Relaxed structures: R-3m RbYS2(0001) on R-3c Al2O3(0001)

4 cells of RbYS2(0001) on 3 of Al2O3(0001), with [11-20] along [10-10]; the film is strained by +1.6% and +1.6% in the plane and −1.0% along its normal. The learned potential PET-MAD placed the film on the substrate, for up to three pairs of terminations. DFT then relaxed up to 6 Å on each side of the interface, with the rest of the substrate held and the rest of the film rigid, and the same atoms of each slab alone.

The strained slab of R-3m RbYS2(0001) alone (12 Rb, 24 S and 12 Y atoms), relaxed in r2SCAN+rVV10:
48
Lattice="0 8.2256 0 -7.1236 -4.1128 0 0 0 35.84" pbc="T T F"
Rb -1.863 0.754 6.952
Rb -1.863 4.864 6.952
S -0.659 2.809 8.921
S -0.66 6.922 8.92
S -4.202 0.754 8.952
S -4.202 4.867 8.952
Y -6.558 -3.36 10.362
Y -3.048 -1.303 10.409
Y -6.558 0.752 10.362
Y -3.048 2.809 10.41
S -5.417 -1.304 11.835
S -1.818 0.753 11.836
S -5.417 2.808 11.835
S -1.819 4.866 11.836
Rb -4.21 0.754 14.15
Rb -0.648 2.81 14.15
Rb -4.21 4.866 14.15
Rb -0.648 6.923 14.15
S -6.585 -3.359 16.468
S -3.023 -1.303 16.468
S -6.585 0.754 16.468
S -3.023 2.81 16.468
Y -5.396 -1.303 17.92
Y -1.835 0.754 17.92
Y -5.396 2.81 17.92
Y -1.835 4.867 17.92
S -4.21 0.753 19.372
S -0.648 2.809 19.372
S -4.21 4.866 19.372
S -0.648 6.922 19.372
Rb -6.584 -3.359 21.691
Rb -3.023 -1.303 21.691
Rb -6.584 0.754 21.691
Rb -3.023 2.81 21.691
S -5.381 -1.303 23.987
S -1.857 0.753 23.987
S -5.381 2.81 23.987
S -1.857 4.866 23.987
Y -0.628 2.807 25.42
Y -0.628 6.92 25.42
Y -4.236 0.748 25.47
Y -4.236 4.861 25.47
S -6.596 -3.36 26.873
S -3.009 -1.305 26.9
S -6.596 0.753 26.873
S -3.009 2.808 26.9
Rb -1.814 0.75 28.926
Rb -1.814 4.863 28.926
